Hexagonal K5NaSe3 from first principles

K5NaSe3 was built from K5AgSe3 (P-62m; itself a randomly generated crystal) by replacing Ag by Na.

PBEsol: plane-wave DFT (GPAW), gave the structure
HSE06: hybrid DFT (VASP), at the PBEsol geometry
SevenNet-l3i5: machine-learned potential, relaxed for itself

Computing times, on virtual CPUs of a shared server
Method | k-points | One run
PBEsol (GPAW) | 3×3×5 | 2 min on 2 CPUs
HSE06 (VASP) | 2×2×3 | not given
SevenNet-l3i5 | n/a | under 1 s on 1 CPU
One run is the wall time to compute the 9-atom cell from scratch, at fixed geometry with those k-points, plus any analysis of its bands, orbitals and charges, which differs between methods.

A machine-learned potential finds that this structure, once disturbed, distorts and gains at least 139 meV per atom.

The crystal is hexagonal, P-62m (No. 189), with a = 8.861 Å, c = 4.680 Å. Its sites are K 3g (0, 0.2908, 1/2), 2c (1/3, 2/3, 0); Se 3f (0, 0.6933, 0); Na 1a (0, 0, 0).

Property | PBEsol | HSE06 | SevenNet-l3i5
Band gap (eV) | 1.17 | 2.05 | n/a
Formation energy (eV/atom) | −0.914 | n/a | −0.970
Volume per atom (Å³) | 35.36 | n/a | 37.67
Harmonic-mean electron mass (m_e) | 0.254 | n/a | n/a
Highest TO phonon at Γ (cm⁻¹) | 244 | n/a | 204

In PBEsol the gap is direct; the valence edge is mainly Se p.

At 0 K, PBEsol finds it unstable, with imaginary vibration at the zone centre (down to 34i cm⁻¹).